Relaxed point defects in Cu2HgSiSeS3 (Cm)

Each is one defect in a periodic cell, named by the atoms that it adds and removes. Nearby atoms may have rearranged, and its site needn't be the most stable one. Unless it was free, the lattice is the bulk crystal's, which may come from another functional.

One S vacancy (Cu12Hg6S17Se6Si6, charge +2), loosely relaxed in r2SCAN:
47
Lattice="3.851 -7.823 -5.2205 3.9926 -7.823 5.2045 -7.8436 -7.823 0.016" pbc="T T T"
S -1.991 -13.453 -4.004
S 1.853 -9.518 -4.048
Hg -2.386 -15.748 -2.985
Si -2.025 -11.752 -2.68
Si 1.834 -7.819 -2.744
Hg 1.961 -4.023 -2.653
Hg 2.004 -11.714 -2.604
Se 3.584 -15.586 -1.369
S 0.183 -7.769 -1.362
Se -0.214 -19.512 -1.342
S -3.685 -11.751 -1.319
S 4.177 -11.677 -1.343
Se -4.167 -7.807 -1.333
Se -0.252 -3.914 -1.255
Se -0.239 -11.643 -1.249
Se 3.567 -7.799 -1.248
Cu 3.95 -17.638 -0.073
Cu 3.923 -13.543 -0.063
Cu -3.902 -9.869 -0.099
Cu -4.024 -5.736 -0.132
Cu 0.035 -21.546 0.024
Cu -4.028 -13.571 0.017
Cu 3.87 -9.873 -0.011
Cu -0.028 -1.852 0.024
Cu -0.123 -9.521 0.119
Cu -0.077 -6.014 0.127
Cu -0.108 -17.96 0.437
Cu -0.104 -13.306 0.436
S 1.983 -17.908 1.143
S -2.062 -14.053 1.082
S 5.852 -13.968 1.1
S -5.845 -10.096 1.095
S -2.122 -6.035 1.118
S -2.069 -17.393 1.208
S 1.983 -13.427 1.174
S 1.916 -10.019 1.173
S -2.092 -9.599 1.222
S 1.918 -5.66 1.233
Si -1.24 -7.802 1.824
Si -1.975 -15.691 2.492
Hg 2.035 -15.703 2.477
Si 1.982 -11.73 2.489
Si 1.959 -3.928 2.481
Hg -1.804 -11.978 2.589
Hg 2.155 -7.918 2.692
S 0.326 -11.67 3.879
S -3.554 -15.607 3.967

One S vacancy (Cu12Hg6S17Se6Si6, charge -2), loosely relaxed in r2SCAN:
47
Lattice="3.851 -7.823 -5.2205 3.9926 -7.823 5.2045 -7.8436 -7.823 0.016" pbc="T T T"
S 1.821 -9.564 -4.075
S -2.043 -13.53 -3.961
Hg 1.995 -11.901 -2.796
Si -2.079 -11.802 -2.791
Si 1.933 -7.863 -2.769
Hg 1.973 -4.137 -2.619
Se 3.83 -7.829 -1.582
Se 3.501 -15.637 -1.422
Se -0.255 -11.749 -1.369
S 4.135 -11.715 -1.387
S 0.261 -7.793 -1.39
Se -0.31 -19.538 -1.298
Hg -0.733 -15.658 -1.317
S -3.686 -11.734 -1.333
Se -4.226 -7.795 -1.296
Se -0.315 -3.84 -1.341
Cu 3.883 -17.647 -0.097
Cu -3.993 -13.718 -0.131
Cu 3.845 -13.627 -0.122
Cu 3.914 -9.781 -0.141
Cu 0.057 -9.673 -0.124
Cu 0.09 -5.932 -0.111
Cu 0.034 -21.589 0.043
Cu -3.941 -9.884 0.002
Cu -3.984 -5.716 0.006
Cu 0.003 -1.84 0.091
Cu -0.213 -17.753 0.3
Cu -0.203 -13.512 0.269
S -1.929 -6.128 0.928
S -1.913 -9.524 0.977
S 1.895 -17.873 1.128
S 5.807 -13.999 1.057
S 1.89 -13.431 1.128
S 1.954 -10.024 1.087
S 1.962 -5.622 1.147
S -5.883 -9.97 1.228
S -2.158 -17.409 1.342
S -2.159 -13.904 1.285
Si -2.239 -7.812 2.347
Si 1.909 -11.708 2.419
Si 1.924 -3.868 2.398
Si -2.059 -15.648 2.545
Hg -1.948 -11.559 2.507
Hg 2.031 -15.689 2.55
Hg 1.968 -7.843 2.619
S 0.261 -11.699 3.819
S -3.669 -15.628 3.956

One S vacancy (Cu12Hg6S17Se6Si6, charge -1, atomic moments summing to 0.6 μB), relaxed in r2SCAN:
47
Lattice="3.851 -7.823 -5.2205 3.9926 -7.823 5.2045 -7.8436 -7.823 0.016" pbc="T T T"
S 1.809 -9.541 -4.082
S -2.054 -13.547 -3.933
Si -2.097 -11.81 -2.778
Hg 1.984 -11.814 -2.751
Si 1.914 -7.851 -2.754
Hg 1.955 -4.091 -2.649
Se 3.802 -7.827 -1.569
Hg -0.413 -15.667 -1.413
Se 3.519 -15.632 -1.39
S 4.128 -11.719 -1.377
S 0.233 -7.788 -1.383
Se -0.307 -19.569 -1.322
S -3.714 -11.714 -1.335
Se -0.274 -11.748 -1.348
Se -4.245 -7.79 -1.298
Se -0.313 -3.834 -1.322
Cu -4.02 -13.698 -0.155
Cu 3.882 -9.783 -0.152
Cu 3.874 -17.669 -0.079
Cu 3.854 -13.604 -0.091
Cu 0.036 -9.677 -0.112
Cu 0.042 -5.916 -0.102
Cu -3.976 -9.876 0.008
Cu -4.02 -5.712 0.009
Cu 0.036 -21.603 0.055
Cu 0.004 -1.823 0.097
Cu -0.19 -17.8 0.278
Cu -0.186 -13.501 0.288
S -1.949 -9.539 1.017
S -1.975 -6.107 0.987
S 1.897 -17.883 1.139
S 5.806 -13.992 1.069
S 1.898 -13.431 1.148
S 1.933 -10.019 1.101
S 1.935 -5.623 1.136
S -2.157 -13.955 1.204
S -2.139 -17.387 1.258
S -5.897 -9.959 1.252
Si -2.078 -7.818 2.311
Si 1.909 -11.709 2.436
Si 1.906 -3.872 2.398
Si -2.063 -15.66 2.526
Hg -1.934 -11.672 2.511
Hg 2 -7.834 2.543
Hg 2.01 -15.703 2.566
S 0.253 -11.7 3.829
S -3.681 -15.629 3.936

One Se vacancy (Cu12Hg6S18Se5Si6, charge +2), relaxed in r2SCAN:
47
Lattice="3.851 -7.823 -5.2205 3.9926 -7.823 5.2045 -7.8436 -7.823 0.016" pbc="T T T"
S -2.111 -13.466 -3.996
S 1.935 -9.594 -4.006
Si 1.377 -7.832 -3.104
Hg -1.579 -15.709 -2.928
Si -2.067 -11.747 -2.699
Hg 1.896 -11.984 -2.613
S 4.092 -11.65 -1.382
Se -0.299 -19.495 -1.29
S 0.3 -15.609 -1.287
Se 3.695 -15.597 -1.295
S -3.738 -11.681 -1.332
Se -0.299 -11.722 -1.265
S 0.262 -7.799 -1.345
Se -0.317 -3.898 -1.264
Se -4.259 -7.789 -1.241
Cu 0.023 -21.56 -0.085
Cu -0.031 -1.826 -0.078
Cu 3.983 -17.676 0.005
Cu 0.04 -17.468 0.002
Cu 0.073 -13.768 0.013
Cu 3.882 -13.487 -0.032
Cu -0.044 -9.666 -0.037
Cu 0.036 -5.953 -0.019
Cu -3.934 -9.853 0.05
Cu -3.979 -5.743 0.055
Cu -3.811 -13.164 0.324
Cu 4.029 -10.216 0.324
S 1.973 -17.895 1.146
S -1.937 -14.009 1.107
S 5.87 -13.917 1.087
S 1.932 -10.062 1.11
S -1.967 -6.198 1.103
S -1.909 -17.339 1.179
S 1.969 -13.46 1.216
S -5.98 -10.026 1.154
S -1.964 -9.551 1.199
S 1.972 -5.594 1.16
Si -2.016 -15.654 2.496
Hg 1.887 -15.735 2.542
Hg -1.908 -11.828 2.536
Si 1.904 -11.74 2.492
Si -1.926 -7.854 2.497
Hg 2.029 -7.888 2.491
Si 1.918 -3.908 2.49
Hg 5.893 -11.723 2.604
S -3.664 -15.606 3.872
S 0.266 -11.716 3.895

One Se vacancy (Cu12Hg6S18Se5Si6, charge -2), relaxed in r2SCAN:
47
Lattice="3.851 -7.823 -5.2205 3.9926 -7.823 5.2045 -7.8436 -7.823 0.016" pbc="T T T"
S 1.828 -9.508 -4.174
S -2.066 -13.551 -3.91
Si -2.041 -11.784 -2.779
Hg 1.921 -11.696 -2.84
Si 2.092 -7.817 -2.772
Hg 2.044 -4.164 -2.671
Hg -1.908 -7.916 -2.608
S 0.101 -15.643 -1.52
Se 3.65 -15.627 -1.371
S 4.122 -11.699 -1.447
S 0.302 -7.791 -1.421
Se -0.293 -19.541 -1.315
Hg -3.335 -15.673 -1.322
S -3.658 -11.681 -1.301
Se -0.258 -11.709 -1.328
Se -4.173 -7.779 -1.252
Se -0.247 -3.871 -1.337
Cu 3.883 -17.693 -0.092
Cu 0.008 -17.422 -0.097
Cu 0.069 -13.86 -0.135
Cu 3.855 -13.56 -0.123
Cu 0.033 -9.623 -0.081
Cu 0.058 -5.972 -0.087
Cu 0.042 -21.598 0.016
Cu 0.028 -1.826 0.036
Cu 4.11 -10.057 0.127
Cu -3.94 -9.84 0.061
Cu -3.992 -5.719 0.079
Cu -3.757 -13.394 0.159
S 5.801 -13.96 0.986
S 1.925 -17.886 1.114
S 1.945 -13.448 1.138
S 2.013 -10.046 1.069
S -1.922 -9.513 1.142
S -1.947 -6.133 1.103
S 2.012 -5.607 1.101
S -1.853 -13.976 1.193
S -5.897 -9.943 1.245
S -1.842 -17.435 1.301
Si 1.968 -11.752 2.43
Si 1.95 -3.855 2.395
Si -1.936 -15.68 2.52
Hg -1.907 -11.737 2.545
Hg 2.058 -7.855 2.493
Si -2.044 -7.817 2.473
S 0.318 -11.734 3.83
S -3.608 -15.618 3.872

One Se vacancy (Cu12Hg6S18Se5Si6, charge -1, atomic moments summing to 0.6 μB), relaxed in r2SCAN:
47
Lattice="3.851 -7.823 -5.2205 3.9926 -7.823 5.2045 -7.8436 -7.823 0.016" pbc="T T T"
S 1.871 -9.537 -4.132
S -2.052 -13.555 -3.895
Si -2.028 -11.779 -2.784
Hg 1.915 -11.79 -2.772
Si 1.93 -7.827 -2.834
Hg -5.824 -11.901 -2.637
S 0.123 -15.644 -1.511
S 4.139 -11.705 -1.452
Hg -3.693 -15.641 -1.382
Se 3.667 -15.624 -1.363
S 0.293 -7.794 -1.401
Se -0.277 -19.551 -1.312
S -3.662 -11.655 -1.328
Se -0.262 -11.71 -1.31
Se -4.165 -7.788 -1.271
Se -0.249 -3.874 -1.324
Cu 3.926 -17.702 -0.1
Cu 0.035 -17.431 -0.105
Cu 0.084 -13.862 -0.128
Cu 3.893 -13.551 -0.112
Cu 0.04 -9.642 -0.067
Cu 0.071 -5.963 -0.067
Cu 0.084 -21.601 0.004
Cu 0.056 -1.837 0.045
Cu 4.093 -10.09 0.137
Cu -3.926 -9.836 0.067
Cu -3.987 -5.741 0.083
Cu -3.744 -13.337 0.168
S 5.853 -13.955 1.021
S 1.96 -17.883 1.099
S 1.971 -13.455 1.131
S 2.009 -10.047 1.09
S -1.908 -9.516 1.143
S -1.936 -6.154 1.092
S 2.029 -5.608 1.107
S -1.857 -17.39 1.226
S -1.853 -13.977 1.163
S -5.875 -9.921 1.266
Si 1.968 -11.76 2.435
Si -5.873 -11.672 2.405
Si -1.937 -15.667 2.501
Hg 2.045 -15.726 2.531
Hg -1.903 -11.722 2.544
Si -2.03 -7.827 2.479
Hg 2.072 -7.845 2.517
S 0.322 -11.752 3.839
S -3.591 -15.633 3.877

One Cu vacancy (Cu11Hg6S18Se6Si6, charge -1), relaxed in r2SCAN:
47
Lattice="3.851 -7.823 -5.2205 3.9926 -7.823 5.2045 -7.8436 -7.823 0.016" pbc="T T T"
S -2.07 -13.389 -4.053
S 1.885 -9.54 -4.037
Hg -1.997 -15.577 -2.717
Hg 1.952 -11.793 -2.665
Si -2.037 -11.748 -2.733
Si 1.833 -7.822 -2.743
Hg -1.963 -7.895 -2.64
S 0.209 -15.642 -1.342
Se 3.646 -15.622 -1.324
S -3.689 -11.703 -1.323
Se -0.273 -11.698 -1.269
S 4.129 -11.711 -1.343
Se -4.207 -7.794 -1.3
S 0.211 -7.808 -1.304
Se 3.623 -7.808 -1.306
Se -0.266 -3.867 -1.309
Se -0.337 -19.648 -1.25
Cu -0.017 -17.559 -0.08
Cu 3.946 -17.684 -0.02
Cu 0.026 -13.792 -0.012
Cu -3.947 -13.575 0.008
Cu 3.888 -13.581 0.01
Cu -3.905 -9.855 0.004
Cu 3.952 -9.869 -0.004
Cu -0.032 -9.662 0.037
Cu 0.014 -5.927 -0.014
Cu -3.957 -5.737 0.026
Cu -0.005 -1.786 -0.044
S 1.943 -17.865 1.134
S -1.973 -13.996 1.125
S 5.85 -14.018 1.097
S -1.989 -6.149 1.138
S -1.945 -17.391 1.176
S 1.939 -13.432 1.195
S -5.906 -10.007 1.165
S 1.944 -10.018 1.158
S -1.985 -9.564 1.221
S 1.936 -5.581 1.174
Si -2.013 -15.693 2.473
Hg 5.988 -11.898 2.474
Si 1.93 -11.719 2.478
Si -1.998 -7.841 2.481
Si 1.945 -3.878 2.485
Hg -1.978 -11.865 2.637
Hg 2.112 -7.814 2.617
S -3.579 -15.553 3.902
S 0.279 -11.71 3.87

One Hg vacancy (Cu12Hg5S18Se6Si6, charge -2), loosely relaxed in r2SCAN:
47
Lattice="3.851 -7.823 -5.2205 3.9926 -7.823 5.2045 -7.8436 -7.823 0.016" pbc="T T T"
S 1.856 -9.522 -4.027
S -2.048 -13.513 -3.922
Si -2.067 -11.769 -2.776
Si 1.937 -7.835 -2.677
Hg -5.852 -11.8 -2.629
Hg 1.961 -11.782 -2.643
S 0.077 -15.632 -1.462
Se 3.841 -7.817 -1.512
Se -0.3 -19.574 -1.274
Se 3.632 -15.629 -1.32
S -3.68 -11.67 -1.314
Se -0.298 -11.694 -1.297
S 4.159 -11.733 -1.348
Se -4.213 -7.791 -1.264
S 0.224 -7.792 -1.334
Se -0.286 -3.862 -1.297
Cu -0.038 -17.44 -0.071
Cu -0.005 -13.84 -0.079
Cu -3.928 -13.658 -0.113
Cu 3.946 -9.79 -0.103
Cu 3.924 -17.69 -0.017
Cu 3.893 -13.589 -0.009
Cu -0.024 -9.654 0.004
Cu 0.031 -5.942 -0.003
Cu 0.044 -21.626 0.065
Cu -3.951 -9.863 0.079
Cu -3.981 -5.737 0.079
Cu 0.019 -1.829 0.094
S 1.911 -17.859 1.121
S -1.992 -13.966 1.143
S 5.84 -13.97 1.149
S 1.957 -10.043 1.12
S -1.984 -17.352 1.187
S 1.913 -13.434 1.159
S -1.972 -9.52 1.202
S -1.973 -6.14 1.153
S 1.984 -5.629 1.151
S -5.898 -9.98 1.266
Si 1.942 -3.882 2.426
Si -1.988 -15.653 2.488
Si 1.929 -11.735 2.463
Si -2.077 -7.825 2.533
Hg 2.043 -7.847 2.535
Hg 2.017 -15.71 2.555
Hg -1.931 -11.789 2.56
S -3.622 -15.632 3.904
S 0.286 -11.721 3.873

One Si vacancy (Cu12Hg6S18Se6Si5, charge -4), loosely relaxed in r2SCAN:
47
Lattice="3.851 -7.823 -5.2205 3.9926 -7.823 5.2045 -7.8436 -7.823 0.016" pbc="T T T"
S -2.014 -13.473 -4.018
S 1.874 -9.592 -3.955
Hg 1.983 -12.215 -2.803
Si 1.896 -7.853 -2.756
Si -2.009 -11.778 -2.727
Hg 1.972 -4.019 -2.662
Hg -1.928 -7.887 -2.648
Hg -1.631 -15.754 -2.433
Se 3.403 -15.635 -1.41
S -3.687 -11.748 -1.352
Se 3.7 -7.791 -1.364
Se -0.27 -19.538 -1.3
Se -0.231 -11.734 -1.311
S 4.12 -11.728 -1.34
Se -4.222 -7.804 -1.324
S 0.279 -7.766 -1.346
Se -0.272 -3.838 -1.331
S 0.361 -15.604 -1.124
Cu 3.956 -17.531 -0.054
Cu 3.873 -13.737 -0.077
Cu -3.92 -5.684 -0.054
Cu 0.044 -21.583 0
Cu -3.966 -13.591 0.022
Cu -3.869 -9.895 -0.012
Cu 3.892 -9.865 -0.042
Cu -0.061 -9.658 -0.008
Cu 0.007 -5.909 0.009
Cu -0.057 -17.455 0.052
Cu -0.038 -13.796 0.095
Cu -0.031 -1.857 0.063
S -2.005 -6.24 0.932
S 5.86 -13.981 1.109
S 1.927 -10.003 1.143
S -1.994 -9.396 1.079
S 1.936 -17.905 1.157
S -2.042 -17.374 1.214
S -2.049 -13.928 1.234
S 1.942 -13.41 1.216
S -5.896 -10.033 1.19
S 1.94 -5.622 1.211
Hg -1.906 -11.456 2.271
Si -2.012 -15.653 2.479
Si 1.901 -11.681 2.463
Si 1.929 -3.923 2.491
Hg 1.869 -7.894 2.993
S 0.249 -11.644 3.828
S -3.609 -15.641 3.928

One Si vacancy (Cu12Hg6S18Se6Si5, charge -3, atomic moments summing to 0.8 μB), loosely relaxed in r2SCAN:
47
Lattice="3.851 -7.823 -5.2205 3.9926 -7.823 5.2045 -7.8436 -7.823 0.016" pbc="T T T"
S -2.012 -13.465 -3.996
S 1.881 -9.607 -3.95
Hg 2.006 -12.23 -2.769
Si 1.909 -7.86 -2.762
Si -2.02 -11.761 -2.721
Hg -1.928 -7.883 -2.659
Hg -1.663 -15.763 -2.431
Se 3.414 -15.639 -1.417
S 0.282 -7.775 -1.364
Se 3.7 -7.79 -1.354
Se -0.279 -19.527 -1.288
Se -0.229 -11.756 -1.295
S -3.698 -11.746 -1.341
S 4.126 -11.728 -1.335
Se -4.223 -7.795 -1.329
Se -0.283 -3.857 -1.317
S 0.36 -15.613 -1.164
Cu 3.884 -13.731 -0.076
Cu -3.918 -5.681 -0.054
Cu 0.06 -21.577 0.001
Cu 3.963 -17.517 -0.045
Cu -3.962 -13.6 0.027
Cu -3.878 -9.894 -0.025
Cu 3.899 -9.86 -0.046
Cu -0.037 -9.691 -0.041
Cu -0.003 -5.908 -0.003
Cu -0.072 -17.432 0.058
Cu -0.041 -13.832 0.082
Cu -0.037 -1.857 0.053
S -2.008 -6.242 0.918
S -1.971 -9.406 1
S 5.873 -13.984 1.11
S 1.936 -17.894 1.158
S -2.047 -17.36 1.222
S -2.038 -13.894 1.242
S 1.945 -13.424 1.206
S -5.902 -10.034 1.185
S 1.938 -10.013 1.154
S 1.94 -5.629 1.214
Hg -1.942 -11.408 2.358
Si -2.019 -15.629 2.48
Hg 5.948 -11.835 2.532
Si 1.894 -11.7 2.461
Si 1.927 -3.924 2.481
Hg 1.879 -7.897 3
S 0.244 -11.639 3.838
S -3.609 -15.637 3.934

One interstitial S atom (Cu12Hg6S19Se6Si6, charge -2), loosely relaxed in r2SCAN:
49
Lattice="3.851 -7.823 -5.2205 3.9926 -7.823 5.2045 -7.8436 -7.823 0.016" pbc="T T T"
S -2.176 -13.442 -3.962
S 1.863 -9.504 -4.046
Si -2.11 -11.697 -2.763
Si 1.89 -7.833 -2.783
Hg -1.875 -15.855 -2.678
Si 5.505 -11.853 -2.7
Hg 1.752 -11.928 -2.477
Hg -1.986 -7.83 -2.461
Se 3.557 -15.601 -1.367
S -3.744 -11.629 -1.39
Se 3.697 -7.763 -1.383
Se -0.246 -3.847 -1.391
Se -0.297 -19.517 -1.306
S 0.221 -15.695 -1.286
Se -4.297 -7.813 -1.251
S 0.293 -7.751 -1.304
Se -0.389 -11.69 -1.229
S 4.53 -11.58 -0.784
Cu -3.62 -13.525 -0.199
Cu 0.7 -5.911 -0.129
Cu -4.243 -5.648 -0.078
Cu -0.049 -21.558 -0.046
Cu -0.012 -17.56 0.047
Cu 3.932 -17.628 -0.024
Cu 0.12 -13.82 -0.036
Cu 3.816 -13.583 -0.05
Cu 3.795 -9.656 0.044
Cu -0.072 -9.6 0.005
Cu -0.015 -1.836 0
Cu -3.912 -9.883 0.076
S -2.409 -6.521 0.923
S -1.829 -13.967 1.144
S 5.827 -13.975 1.12
S 1.86 -10.009 1.147
S 1.96 -17.802 1.172
S -2 -17.27 1.172
S 1.951 -13.457 1.226
S -5.928 -10.119 1.154
S 2.53 -5.66 1.221
S -1.973 -9.728 1.251
S -0.143 -4.879 1.713
Hg -1.914 -19.564 2.382
Si -2.113 -7.922 2.38
Si -2.017 -15.633 2.485
Si 1.94 -11.709 2.459
Hg 1.954 -7.776 2.527
Hg -1.952 -11.917 2.719
S -3.658 -15.618 3.888
S 0.32 -11.665 3.886

One interstitial S atom (Cu12Hg6S19Se6Si6, charge -1, atomic moments summing to 0.8 μB), loosely relaxed in r2SCAN:
49
Lattice="3.851 -7.823 -5.2205 3.9926 -7.823 5.2045 -7.8436 -7.823 0.016" pbc="T T T"
S 1.859 -9.468 -4.083
S -2.159 -13.455 -3.976
Si -2.093 -11.71 -2.773
Si 1.888 -7.82 -2.77
Hg -1.875 -15.836 -2.688
Hg 1.736 -11.749 -2.562
Hg -1.995 -7.865 -2.522
Se 3.579 -15.582 -1.36
S -3.706 -11.652 -1.369
Se 3.697 -7.798 -1.38
Se -0.325 -19.548 -1.32
S 0.224 -15.686 -1.306
Se -4.273 -7.818 -1.253
S 0.276 -7.769 -1.31
Se -0.291 -3.84 -1.34
Se -0.37 -11.7 -1.241
S 4.388 -11.546 -0.875
Cu -3.644 -13.567 -0.197
Cu 3.923 -17.617 -0.051
Cu 0.471 -5.87 -0.09
Cu -0.036 -21.575 -0.043
Cu -0.022 -17.554 0.007
Cu 0.108 -13.818 -0.035
Cu 3.866 -13.558 0.001
Cu -0.056 -9.619 0.018
Cu -4.195 -5.679 -0.048
Cu 0.01 -1.807 0.009
Cu -3.887 -9.878 0.057
Cu 3.862 -9.656 0.136
S -2.331 -6.489 0.921
S 1.952 -17.825 1.141
S -1.851 -13.985 1.134
S 5.848 -13.95 1.14
S -5.903 -10.111 1.138
S 2.455 -5.688 1.136
S -1.968 -17.325 1.21
S 1.952 -13.468 1.221
S 1.871 -10.032 1.169
S -1.965 -9.714 1.252
S -0.115 -4.882 1.818
Si -2.081 -7.909 2.391
Si -2 -15.648 2.49
Hg 5.939 -11.778 2.487
Si 1.905 -11.736 2.473
Hg 1.971 -7.788 2.53
Si 1.712 -4.002 2.499
Hg -1.958 -11.911 2.667
S -3.651 -15.617 3.876
S 0.284 -11.681 3.891

One interstitial Se atom (Cu12Hg6S18Se7Si6, charge -2), loosely relaxed in r2SCAN:
49
Lattice="3.851 -7.823 -5.2205 3.9926 -7.823 5.2045 -7.8436 -7.823 0.016" pbc="T T T"
S 1.878 -9.515 -4.062
S -2.173 -13.429 -3.957
Si -2.137 -11.683 -2.754
Si 1.893 -7.845 -2.803
Hg -1.85 -15.831 -2.689
Si 5.561 -11.826 -2.659
Hg -1.993 -7.797 -2.46
Hg 1.68 -11.878 -2.414
Se 3.558 -15.626 -1.357
S -3.789 -11.614 -1.409
Se 3.702 -7.79 -1.409
Se -0.232 -3.853 -1.404
Se -0.26 -19.519 -1.291
S 0.221 -15.695 -1.266
Se -4.298 -7.799 -1.256
S 0.298 -7.774 -1.321
Se -0.467 -11.682 -1.177
S 4.567 -11.577 -0.745
Cu -3.663 -13.534 -0.264
Cu 0.819 -5.929 -0.213
Cu 3.811 -13.59 -0.065
Cu -4.247 -5.631 -0.079
Cu -0.037 -21.572 -0.041
Cu 3.935 -17.635 -0.012
Cu 0.102 -13.825 -0.019
Cu 3.774 -9.665 0.038
Cu -0.067 -9.59 0.03
Cu 0.006 -1.852 -0.003
Cu -0.007 -17.557 0.065
Cu -3.909 -9.879 0.071
S -2.444 -6.558 0.919
S -1.868 -13.965 1.123
S 5.83 -13.989 1.103
S 1.965 -17.79 1.186
S -2.006 -17.251 1.163
S 1.947 -13.447 1.213
S -5.91 -10.112 1.166
S 1.86 -9.999 1.163
S 2.556 -5.657 1.232
S -1.978 -9.73 1.261
Se -0.19 -4.941 1.729
Hg 5.912 -11.735 2.314
Si -2.12 -7.928 2.396
Si -2.015 -15.623 2.48
Si 1.945 -11.708 2.46
Hg 1.961 -7.768 2.551
Hg -1.927 -11.922 2.691
S -3.648 -15.626 3.892
S 0.327 -11.661 3.886

One interstitial Se atom (Cu12Hg6S18Se7Si6, charge -1, atomic moments summing to 0.8 μB), loosely relaxed in r2SCAN:
49
Lattice="3.851 -7.823 -5.2205 3.9926 -7.823 5.2045 -7.8436 -7.823 0.016" pbc="T T T"
S 1.853 -9.421 -4.131
S -2.142 -13.446 -3.972
Si -2.129 -11.708 -2.752
Si 1.881 -7.801 -2.778
Hg -1.872 -15.812 -2.693
Hg 1.621 -11.553 -2.577
Hg -2.008 -7.862 -2.513
S -3.751 -11.672 -1.364
Se 3.688 -7.815 -1.392
Se -0.273 -19.544 -1.33
S 0.228 -15.682 -1.313
Se 3.575 -15.622 -1.348
S 0.272 -7.78 -1.324
Se -0.284 -3.838 -1.322
Se -0.438 -11.705 -1.2
Se -4.282 -7.815 -1.248
S 4.465 -11.552 -0.838
Cu -3.658 -13.596 -0.201
Cu 0.577 -5.861 -0.177
Cu 3.899 -17.648 -0.053
Cu -0.017 -21.565 -0.038
Cu -0.022 -17.552 0.003
Cu 0.132 -13.823 -0.033
Cu 3.871 -13.575 -0.006
Cu -3.89 -9.886 0.049
Cu -0.053 -9.61 0.03
Cu -4.15 -5.671 -0.008
Cu 0.026 -1.797 0.007
Cu 3.848 -9.661 0.13
S -2.295 -6.56 0.863
S -1.844 -14.003 1.116
S 5.862 -13.934 1.137
S -5.899 -10.103 1.145
S 2.45 -5.681 1.148
S 1.942 -17.828 1.157
S -1.97 -17.318 1.202
S 1.969 -13.466 1.223
S 1.872 -10.036 1.173
S -1.971 -9.738 1.254
Se -0.242 -4.944 1.905
Si -2.075 -7.934 2.39
Si -2.002 -15.648 2.488
Hg 5.913 -11.76 2.474
Si 1.915 -11.739 2.481
Hg 1.969 -7.789 2.537
Si 1.76 -3.979 2.52
Hg -1.931 -11.939 2.634
S -3.651 -15.607 3.876
S 0.288 -11.698 3.891

One interstitial Cu atom (Cu13Hg6S18Se6Si6, charge +1), relaxed in r2SCAN:
49
Lattice="3.851 -7.823 -5.2205 3.9926 -7.823 5.2045 -7.8436 -7.823 0.016" pbc="T T T"
S 1.94 -9.335 -4.171
S -2.056 -13.445 -4.02
Hg -1.957 -15.715 -2.675
Si -2.107 -11.74 -2.741
Hg 1.587 -11.249 -2.708
Si 1.883 -7.712 -2.747
Hg -1.944 -7.879 -2.635
Cu 3.188 -13.264 -2.541
S 0.224 -15.669 -1.355
Se 3.651 -15.633 -1.378
S -3.743 -11.708 -1.353
S 4.205 -11.659 -1.386
Se -0.216 -19.526 -1.292
Se -4.184 -7.785 -1.288
S 0.25 -7.788 -1.338
Se 3.656 -7.769 -1.32
Se -0.287 -3.917 -1.265
Se -0.385 -11.786 -1.213
Cu 0.068 -1.848 -0.065
Cu 0.035 -21.592 -0.027
Cu 3.96 -17.708 0.002
Cu 0.012 -17.491 0.002
Cu 0.082 -13.866 0.005
Cu -3.899 -13.554 -0.013
Cu 3.915 -13.559 -0.049
Cu -3.884 -9.866 -0.039
Cu 3.928 -9.808 0.004
Cu -0.017 -9.665 -0.038
Cu -3.992 -5.695 -0.014
Cu 0.042 -5.968 0.106
S 1.971 -17.862 1.144
S -1.945 -13.983 1.11
S 5.873 -13.878 1.097
S 1.94 -10.08 1.101
S -5.857 -10.041 1.124
S -2.031 -6.224 1.113
S -1.956 -17.351 1.163
S 1.984 -13.458 1.176
S -1.97 -9.616 1.157
S 2.008 -5.627 1.197
Si -2.023 -7.926 2.438
Si -1.956 -15.652 2.465
Hg -1.856 -11.853 2.533
Si 1.956 -11.755 2.47
Si -5.814 -11.714 2.475
Hg 5.909 -11.738 2.532
Hg 2.121 -7.963 2.527
S -3.587 -15.609 3.879
S 0.311 -11.695 3.865

One interstitial Hg atom (Cu12Hg7S18Se6Si6, charge +2), loosely relaxed in r2SCAN:
49
Lattice="3.851 -7.823 -5.2205 3.9926 -7.823 5.2045 -7.8436 -7.823 0.016" pbc="T T T"
S 1.814 -9.291 -4.185
S -2.077 -13.441 -3.99
Hg 0.943 -12.724 -2.964
Si 1.873 -7.627 -2.779
Hg -1.895 -15.74 -2.664
Si -2.194 -11.703 -2.724
Hg 2.905 -10.674 -2.597
S 0.302 -15.632 -1.403
Se 3.669 -7.754 -1.36
S 0.263 -7.746 -1.377
Se -0.099 -19.514 -1.303
Se 3.689 -15.677 -1.334
S -3.808 -11.719 -1.339
Se -4.199 -7.84 -1.304
Se -0.277 -3.876 -1.258
S 4.417 -11.831 -1.213
Se -0.41 -11.61 -1.235
Cu 0.071 -13.776 -0.064
Cu 3.949 -9.83 -0.075
Cu -4.116 -5.761 -0.114
Cu 0.039 -21.587 -0.041
Cu 3.88 -17.723 -0.027
Cu 0.024 -17.448 -0.038
Cu 3.877 -13.686 0.004
Cu -3.885 -13.564 -0.003
Cu -3.865 -9.891 0.003
Cu 0.081 -9.563 0.012
Cu 0.195 -5.912 -0.042
Cu 0.051 -1.822 -0.007
S -1.828 -6.483 0.901
S -1.945 -17.326 1.105
S -1.93 -14.01 1.07
S 5.883 -13.806 1.088
S 2 -10.064 1.122
S 1.925 -17.847 1.152
S 1.956 -13.447 1.164
S -5.85 -10.086 1.167
S -1.906 -9.72 1.154
S 2.052 -5.663 1.203
Si -1.963 -15.667 2.447
Si -1.899 -8.026 2.427
Hg -1.97 -19.46 2.524
Hg -1.762 -11.956 2.523
Si -5.697 -11.791 2.497
Si 1.975 -11.752 2.469
Hg 2.039 -15.673 2.557
Hg 2.095 -7.922 2.552
S -3.585 -15.61 3.871
S 0.349 -11.719 3.891
